Relaxed structures: CaYPd8B2

One point defect at a time was put into CaYPd8B2: Pd-on-B antisite; Pd vacancy (12-fold site). The perfect cell has 36 atoms. Its lattice was held, and the atoms relaxed.

CaYPd8B2 (P-31m), relaxed in r2SCAN+rVV10:
{"group": "P-31m", "cell": {"a": 5.383, "c": 7.507}, "sites": [["B", "2c", "1/3", "2/3", 0], ["Ca", "1a", 0, 0, 0], ["Pd", "2d", "1/3", "2/3", 0.5], ["Pd", "6k", 0, 0.4998, 0.8033], ["Y", "1b", 0, 0, 0.5]]}

A neutral Pd vacancy (12-fold site) in CaYPd8B2 (P-31m), 36-atom cell, relaxed in r2SCAN:
{"group": "R32", "cell": {"a": 9.36, "c": 22.611}, "sites": [["B", "3a", 0, 0, 0], ["B", "6c", 0, 0, 0.3355], ["B", "9d", 0, 0.3358, 0], ["Ca", "9d", 0, 0.6662, 0], ["Pd", "6c", 0, 0, 0.1664], ["Pd", "9e", 0, 0.3362, 0.5], ["Pd", "18f", 0.0006, 0.1676, 0.9351], ["Pd", "18f", 0.0007, 0.1662, 0.2681], ["Pd", "18f", 0.0014, 0.168, 0.4002], ["Y", "9e", 0, 0.6594, 0.5]]}

A neutral Pd vacancy (12-fold site) in CaYPd8B2 (P-31m), 36-atom cell, relaxed in PBEsol:
{"group": "R32", "cell": {"a": 9.299, "c": 22.415}, "sites": [["B", "3a", 0, 0, 0], ["B", "6c", 0, 0, 0.3361], ["B", "9d", 0, 0.3362, 0], ["Ca", "9d", 0, 0.6661, 0], ["Pd", "6c", 0, 0, 0.1665], ["Pd", "9e", 0, 0.3401, 0.5], ["Pd", "18f", 0.0004, 0.1659, 0.2681], ["Pd", "18f", 0.0005, 0.1676, 0.9349], ["Pd", "18f", 0.0016, 0.1682, 0.401], ["Y", "9e", 0, 0.6636, 0.5]]}

A neutral Pd vacancy (12-fold site) in CaYPd8B2 (P-31m), 36-atom cell, relaxed in r2SCAN+rVV10:
{"group": "R32", "cell": {"a": 9.323, "c": 22.522}, "sites": [["B", "3b", 0, 0, 0.5], ["B", "6c", 0, 0, 0.1638], ["B", "9e", 0, 0.3361, 0.5], ["Ca", "9e", 0, 0.6662, 0.5], ["Pd", "6c", 0, 0, 0.3335], ["Pd", "9d", 0, 0.3395, 0], ["Pd", "18f", 0.0004, 0.1676, 0.435], ["Pd", "18f", 0.0008, 0.1661, 0.7682], ["Pd", "18f", 0.0016, 0.168, 0.9011], ["Y", "9d", 0, 0.6659, 0]]}
